Relaxed structures: amorphous Sb24Ge6Te70

A learned potential made each cell by melting and quenching, and set its density. DFT then relaxed only the atoms.

A cell of the glass (Ge5Sb20Te58), relaxed in r2SCAN-D3:
83
Lattice="14.184 0 0 0 14.184 0 0 0 14.184" pbc="T T T"
Sb 13.712 0.114 0.18
Te 2.021 12.633 0.29
Te 10.605 0.215 0.415
Sb 4.168 0.439 0.443
Te 10.066 10.028 0.618
Te 7.095 1.882 0.779
Te 10.362 4.339 0.783
Sb 12.96 9.866 0.798
Ge 6.807 11.073 0.776
Ge 1.977 3.234 1.628
Te 6.469 4.352 1.877
Te 13.561 3.462 2.02
Te 12.596 7.273 1.986
Te 6.804 8.074 2.049
Te 1.809 9.469 2.199
Te 2.832 5.638 2.39
Te 13.115 12.733 2.532
Te 5.573 12.536 2.688
Ge 1.625 12.171 2.935
Te 3.234 1.371 2.983
Te 9.52 10.709 3.251
Te 7.763 0.455 3.353
Sb 4.875 9.584 3.665
Te 9.997 2.431 3.814
Sb 0.495 7.641 3.988
Sb 5.649 3.326 4.406
Sb 10.673 8.327 4.438
Te 14.009 1.808 4.887
Te 3.093 4.613 5.008
Te 7.128 5.784 5.176
Te 13.023 9.66 5.214
Sb 11.517 0.473 5.542
Te 12.349 5.725 5.747
Te 3.45 7.792 5.67
Te 6.896 10.007 5.74
Te 2.6 10.518 5.895
Te 4.811 13.962 6.098
Sb 9.437 4.035 6.221
Te 8.317 13.899 6.18
Te 2.128 13.87 6.607
Ge 13.33 3.524 6.686
Te 9.577 8.303 7.14
Te 7.432 2.134 7.189
Sb 5.09 11.32 7.424
Te 10.735 11.032 7.489
Te 13.021 12.832 7.63
Te 11.305 2.269 7.805
Sb 6.577 6.624 7.869
Te 0.88 7.521 7.937
Ge 12.283 7.558 8.16
Te 4.524 4.709 8.282
Te 0.907 3.871 8.533
Sb 1.481 10.164 8.686
Te 1.827 1.14 9.018
Te 8.417 4.907 9.183
Te 7.143 12.626 9.165
Sb 5.126 0.522 9.434
Te 4.102 9.24 9.483
Te 12.248 5.532 9.947
Te 11.733 9.894 9.861
Sb 12.828 0.234 10.019
Te 10 0.164 10.339
Sb 9.864 6.827 10.74
Te 3.285 13.122 10.877
Te 4.601 4.248 10.995
Te 2.123 6.823 11.092
Te 8.062 9.509 11.173
Sb 5.711 11.27 11.302
Te 6.227 1.974 11.625
Te 6.396 7.297 11.627
Te 1.267 9.401 11.736
Te 13.004 2.701 12.136
Te 13.276 12.425 12.133
Te 12.879 8.473 12.415
Sb 10.117 12.472 12.523
Sb 10.262 2.4 12.774
Te 7.222 13.2 13.035
Te 8.687 5.837 13.247
Te 2.632 2.558 13.427
Te 1.632 6.119 13.731
Sb 13.068 5.09 13.879
Te 4.389 10.187 13.862
Sb 5.008 7.442 14.137

A cell of the glass (Ge5Sb20Te58), relaxed in r2SCAN-D3:
83
Lattice="14.184 0 0 0 14.184 0 0 0 14.184" pbc="T T T"
Te 9.29 0.154 0.543
Te 7.322 6.068 0.944
Te 13.836 0.435 1.01
Te 10.605 10.413 1.03
Te 0.391 9.202 1.312
Te 7.024 2.392 1.573
Te 14.013 5.099 1.592
Te 3.023 11.903 1.943
Ge 5.574 12.921 1.864
Te 10.819 1.834 2.168
Sb 2.005 1.982 2.211
Ge 12.214 8.868 2.386
Te 11.427 6.329 2.452
Te 6.444 10.226 2.466
Te 4.659 3.609 2.624
Te 1.676 6.815 2.661
Te 13.269 12.448 2.994
Te 8.585 6.974 3.25
Sb 9.069 10.158 3.556
Sb 2.37 13.788 3.943
Te 8.137 2.572 4.141
Te 8.764 13.073 4.067
Sb 11.678 0.07 4.472
Te 5.196 13.838 4.483
Te 12.201 3.761 4.639
Te 4.115 8.385 4.623
Te 12.293 10.071 4.764
Te 2.302 4.886 4.852
Te 14.075 1.783 5.13
Sb 1.153 9.597 5.236
Sb 5.522 2.631 5.259
Te 6.208 5.619 5.899
Te 13.657 6.076 6.028
Te 10.837 6.945 6.263
Te 7.794 9.567 6.307
Sb 5.1 10.593 6.263
Ge 3.693 6.549 6.561
Sb 10.132 3.87 6.789
Te 1.867 11.843 6.838
Sb 9.002 12.176 6.756
Sb 2.05 3.31 7.432
Te 12.852 14.014 7.427
Te 0.609 8.17 7.566
Te 9.982 1.028 7.677
Te 7.033 1.615 8.013
Te 3.202 0.905 8.125
Te 6.654 12.857 8.137
Te 7.097 4.591 8.369
Te 4.514 8.992 8.533
Te 10.515 8.164 8.74
Te 11.619 11.82 8.659
Te 11.731 4.419 9.084
Sb 3.805 4.92 9.162
Sb 1.984 10.494 9.401
Te 0.996 4.675 9.845
Sb 7.081 9.852 9.811
Sb 9.399 5.929 10.18
Te 3.486 12.671 10.52
Te 4.351 2.406 10.567
Te 13.61 11.679 10.605
Sb 9.179 13.169 10.816
Sb 11.642 1.963 10.995
Te 0.524 0.77 11.165
Te 6.643 7.38 11.228
Te 0.165 7.291 11.399
Te 9.561 10.437 11.385
Ge 5.555 11.432 11.448
Te 8.934 2.982 11.767
Te 2.863 7.771 11.861
Sb 1.937 2.978 12.127
Te 6.773 13.597 12.353
Te 5.51 4.264 12.691
Te 10.556 7.033 12.704
Te 13.693 9.708 12.809
Te 11.266 13.636 12.805
Te 12.761 3.637 12.953
Ge 8.078 7.865 13.382
Te 4.864 10.095 13.546
Sb 1.546 13.278 13.537
Te 3.515 5.866 13.787
Sb 10.107 4.381 13.925
Sb 7.727 10.444 14.04
Te 3.509 1.07 14.122

A cell of the glass (Ge5Sb20Te58), relaxed in r2SCAN-D3:
83
Lattice="14.184 0 0 0 14.184 0 0 0 14.184" pbc="T T T"
Te 0.15 1.334 0.245
Sb 1.973 5.055 0.275
Te 3.365 7.544 0.294
Sb 7.333 12.869 0.307
Te 12.016 2.831 0.388
Sb 11.294 12.371 0.391
Te 11.447 9.201 0.95
Sb 8.133 3.446 1.583
Te 5.894 5.159 1.99
Te 9.277 11.585 2.231
Sb 3.731 11.694 2.222
Sb 6.487 8.027 2.286
Te 13.218 13.361 2.262
Te 10.05 5.456 2.431
Te 13.681 6.023 2.623
Te 5.796 13.594 2.613
Ge 10.021 0.363 3.431
Te 2.375 3.38 3.403
Sb 2.47 7.276 3.484
Te 1.075 9.718 3.522
Sb 12.649 8.584 3.591
Te 2.028 13.348 3.845
Te 7.789 1.97 3.934
Te 8.821 7.701 3.865
Te 12.056 2.221 4.403
Te 4.814 8.697 4.437
Te 12.249 11.771 4.498
Sb 3.748 1.251 4.638
Sb 10.024 3.976 5.17
Sb 14.027 4.801 5.221
Te 4.613 4.451 5.256
Te 7.82 10.328 5.59
Te 9.714 13.267 5.921
Te 11.597 6.212 6.105
Te 1.668 6.78 6.248
Te 3.723 11.75 6.318
Te 7.127 5.439 6.468
Te 13.835 12.986 6.533
Te 1.871 1.816 6.845
Te 7.329 0.252 6.951
Te 13.62 8.952 7.051
Ge 6.227 12.065 7.053
Sb 11.759 0.734 7.287
Te 5.923 7.671 7.742
Te 9.003 9.072 7.746
Sb 3.402 4.049 7.815
Te 9.552 2.898 8.095
Te 3.41 9.664 8.149
Te 11.455 10.483 8.108
Te 13.623 3.229 8.661
Ge 11.852 5.366 8.745
Te 5.359 2.26 8.855
Te 2.031 13.764 8.905
Sb 7.192 4.378 9.277
Te 13.889 7.263 9.264
Te 5.999 11.439 9.63
Te 11.277 13.619 9.819
Te 1.415 10.971 9.858
Te 5.08 6.475 10.147
Te 9.681 6.93 10.269
Sb 10.13 1.784 10.752
Te 7.528 13.489 10.762
Sb 2.598 2.964 11.041
Sb 11.911 9.172 10.979
Te 12.415 3.377 11.29
Te 0.942 0.662 11.42
Sb 7.748 8.902 11.43
Te 1.212 5.335 11.773
Te 2.692 9.227 11.831
Te 9.728 10.778 12.029
Te 13.473 11.631 11.994
Ge 4.214 12.005 12.224
Te 7.783 3.725 12.253
Te 5.578 0.307 12.487
Ge 9.972 5.469 12.576
Sb 5.871 5.652 13.189
Te 13.082 7.682 13.403
Te 3.896 3.094 13.595
Te 8.266 7.348 13.78
Sb 0.845 10.098 13.799
Te 5.905 10.523 13.842
Te 10.027 0.896 14.149
Te 2.412 12.8 14.166

A cell of the glass (Ge5Sb20Te58), relaxed in r2SCAN-D3:
83
Lattice="14.184 0 0 0 14.184 0 0 0 14.184" pbc="T T T"
Te 1.773 5.292 0.071
Te 8.209 1.899 0.285
Te 12.386 1.993 0.403
Te 6.968 5.399 0.592
Ge 5.61 1.78 0.748
Sb 8.132 13.323 0.891
Te 2.213 0.501 1.012
Te 12.621 8.478 1.091
Te 9.641 5.729 1.463
Sb 0.644 2.667 1.921
Te 13.201 12.304 2.139
Te 5.671 13.78 2.287
Te 4.772 3.704 2.409
Te 12.577 5.161 2.465
Sb 1.772 7.413 2.473
Te 4.624 7.453 2.542
Te 9.101 9.926 2.475
Sb 1.778 12.087 2.696
Sb 11.045 2.707 2.832
Te 5.1 10.14 2.978
Te 10 13.663 3.012
Te 3.16 1.708 3.648
Sb 11.679 9.626 3.631
Sb 8.095 7.102 3.68
Te 13.381 1.525 4.142
Te 7.08 2.46 4.407
Te 1.793 5.387 4.501
Te 1.361 9.59 4.48
Sb 8.066 12.706 4.961
Te 13.205 5.926 5.069
Te 1.48 13.489 5.116
Te 10.458 7.441 5.191
Ge 3.845 10.101 5.266
Te 7.646 4.861 5.727
Te 12.396 12.449 5.882
Sb 4.561 4.843 6.162
Te 7.434 8.45 6.295
Te 4.001 12.521 6.334
Te 8.185 0.84 6.505
Te 9.957 11.233 6.473
Te 11.057 2.394 6.705
Sb 13.888 3.063 6.696
Te 4.525 2.008 6.752
Te 4.725 8.174 6.823
Sb 0.339 10.297 7.598
Ge 12.017 0.11 7.715
Te 12.179 8.832 7.79
Te 6.432 11.548 7.791
Te 0.195 0.848 8.449
Te 1.681 7.819 8.394
Te 3.052 4.931 8.599
Te 10.266 5.765 8.663
Te 13.177 6.177 8.778
Te 3.419 2.241 9.341
Te 5.849 13.804 9.316
Te 7.945 2.47 9.534
Te 10.171 13.349 9.462
Te 8.847 9.706 9.848
Sb 10.784 3.038 10.09
Te 3.289 11.03 10.295
Te 0.226 11.315 10.269
Ge 11.201 10.949 10.485
Te 13.75 3.835 10.706
Te 6.74 6.478 10.675
Sb 9.606 7.044 11.147
Ge 6.497 10.441 11.068
Sb 1.558 8.551 11.23
Te 11.295 0.547 11.628
Te 2.707 5.862 11.677
Te 7.08 12.968 11.654
Sb 7.151 3.613 11.901
Te 12.747 7.847 11.869
Te 4.604 2.018 12.527
Te 10.121 4.362 12.517
Te 0.833 13.571 12.724
Sb 3.276 12.138 12.922
Sb 13.046 5.251 13.06
Te 10.63 11.595 13.143
Sb 5.554 7.257 13.179
Te 6.809 9.76 13.699
Sb 13.567 10.953 13.862
Sb 9.95 8.93 14.106
Te 2.188 9.787 14.178

A cell of the glass (Ge5Sb20Te58), relaxed in r2SCAN-D3:
83
Lattice="14.184 0 0 0 14.184 0 0 0 14.184" pbc="T T T"
Te 7.091 2.209 0.001
Te 4.907 10.295 0.012
Te 10.739 4.46 0.208
Te 2.686 2.523 0.33
Sb 7.154 7.296 0.331
Te 10.343 0.199 0.359
Ge 8.676 12.324 0.404
Te 1.053 8.127 0.922
Sb 5.349 0.448 1.275
Te 5.236 5.703 1.626
Te 9.632 6.548 1.587
Sb 0.502 4.555 1.806
Sb 13.445 12.145 2.043
Te 13.508 2.021 2.434
Te 7.161 12.752 2.506
Te 13.112 9.359 2.562
Sb 4.827 10.455 2.918
Sb 2.331 1.711 3.235
Te 7.325 9.131 3.205
Te 9.417 2.603 3.449
Te 3.115 8.181 3.459
Te 1.747 12.345 3.543
Te 10.852 12.392 3.514
Te 5.3 1.959 3.647
Te 12.64 5.702 3.673
Te 2.359 4.463 3.921
Sb 1.101 9.748 4.737
Te 6.964 5.679 4.94
Te 10.404 8.312 4.924
Sb 8.983 0.213 4.992
Sb 12.183 3.057 4.99
Te 5.201 13.607 5.366
Ge 10.691 10.833 5.591
Te 0.77 0.468 5.706
Ge 8.678 3.806 5.718
Te 0.07 6.801 5.685
Sb 7.802 8.499 6.059
Sb 4.95 4.59 6.746
Te 5.371 10.974 6.701
Te 7.261 1.859 6.827
Te 11.108 0.443 6.925
Te 0.271 3.034 6.918
Te 10.711 4.677 7.033
Te 12.868 10.887 7.031
Te 8.62 11.26 7.087
Te 2.599 10.729 7.173
Sb 12.395 8.108 7.531
Sb 2.951 13.673 7.481
Te 3.705 6.939 7.653
Te 3.286 2.436 8.717
Sb 9.019 0.098 8.772
Te 6.805 4.496 8.887
Sb 1.381 5.745 8.877
Te 9.105 7.252 8.901
Te 0.561 8.387 9.195
Te 5.086 12.557 9.573
Te 6.934 8.73 9.749
Te 0.867 13.088 9.67
Te 13.236 2.505 9.761
Te 12.248 5.21 10.193
Te 5.526 2.142 10.448
Te 11.005 12.715 10.496
Sb 5.48 6.443 10.608
Te 11.067 8.386 10.557
Te 9.286 2.209 10.671
Te 4.229 10.144 10.674
Sb 1.74 1.256 11.017
Ge 9.278 10.523 11.386
Sb 1.481 10.664 11.474
Te 2.124 5.307 11.598
Te 4.22 14.136 11.885
Ge 9.566 0.04 12.071
Te 7.614 5.507 12.322
Te 7.382 12.769 12.346
Te 12.629 2.067 12.674
Te 3.188 7.632 12.79
Sb 13.164 5.302 12.915
Te 13.12 8.153 13.142
Te 13.215 11.668 13.129
Te 0.243 0.061 13.426
Sb 5.029 4.032 13.555
Te 9.88 10.104 14.023
Te 2.345 11.527 14.029

A cell of the glass (Ge5Sb18Te55), relaxed in r2SCAN-D3:
78
Lattice="13.8943 0 0 0 13.8943 0 0 0 13.8943" pbc="T T T"
Te 5.101 3.476 0.269
Te 12.328 10.049 0.324
Ge 10.617 7.907 0.528
Te 8.355 9.49 0.687
Te 11.065 4.216 0.837
Te 9.839 13.366 1.128
Te 13.3 13.719 1.533
Te 0.358 6.21 1.74
Te 6.333 0.268 1.775
Ge 4.532 10.404 1.812
Te 2.322 0.287 1.99
Te 4.962 7.866 2.046
Te 8.777 3.009 2.189
Sb 1.748 3.578 2.251
Te 1.953 10.686 2.429
Ge 8.939 11.262 2.589
Te 10.618 7.768 3.277
Te 6.328 11.904 3.35
Sb 12.116 5.329 3.504
Sb 5.859 3.465 3.741
Te 1.518 8.261 3.742
Te 7.525 5.732 3.807
Te 3.404 4.857 4.181
Te 9.555 1.39 4.265
Te 0.028 2.567 4.322
Sb 12.466 9.954 4.308
Te 10.044 11.385 5.146
Te 0.019 12.645 5.268
Te 5.698 7.211 5.448
Te 7.564 9.286 5.598
Te 3.613 11.182 5.801
Te 13.814 6.297 5.864
Te 3.54 0.828 6.112
Te 9.952 5.266 6.187
Ge 8.943 2.833 6.358
Sb 1.72 3.055 6.553
Te 6.35 3.283 6.583
Te 2.651 8.732 6.604
Te 12.487 8.621 6.801
Te 12.122 0.355 6.854
Te 7.215 12.945 6.991
Sb 1.872 12.785 7.549
Sb 5.78 10.607 7.833
Te 12.137 5.032 7.98
Te 10.95 11.221 8.062
Sb 3.727 5.315 8.263
Te 0.19 1.511 8.444
Sb 9.408 8.861 8.497
Sb 5.265 0.995 8.577
Te 9.617 1.877 8.658
Te 7.81 5.685 9.002
Sb 8.702 12.896 9.401
Te 1.38 6.147 9.646
Te 5.461 7.115 9.687
Te 0.288 10.508 9.693
Te 4.178 12.386 9.693
Te 3.449 2.973 9.849
Sb 2.43 8.711 10.135
Te 7.566 10.213 10.227
Te 11.172 4.243 10.897
Te 10.968 8.298 10.874
Ge 9.404 6.222 11.062
Te 6.673 0.145 11.337
Te 12.068 13.221 11.312
Te 1.945 0.318 11.525
Sb 6.618 3.955 11.729
Sb 0.441 11.815 12.247
Te 8.537 1.982 12.353
Te 0.592 2.756 12.42
Te 12.977 5.525 12.758
Te 1.809 8.531 12.931
Sb 10.195 11.347 12.96
Sb 4.597 7.873 13.128
Te 7.861 6.056 13.158
Te 3.266 5.31 13.266
Te 4.776 11.266 13.281
Sb 12.177 1.454 13.422
Sb 4.149 0.202 13.665
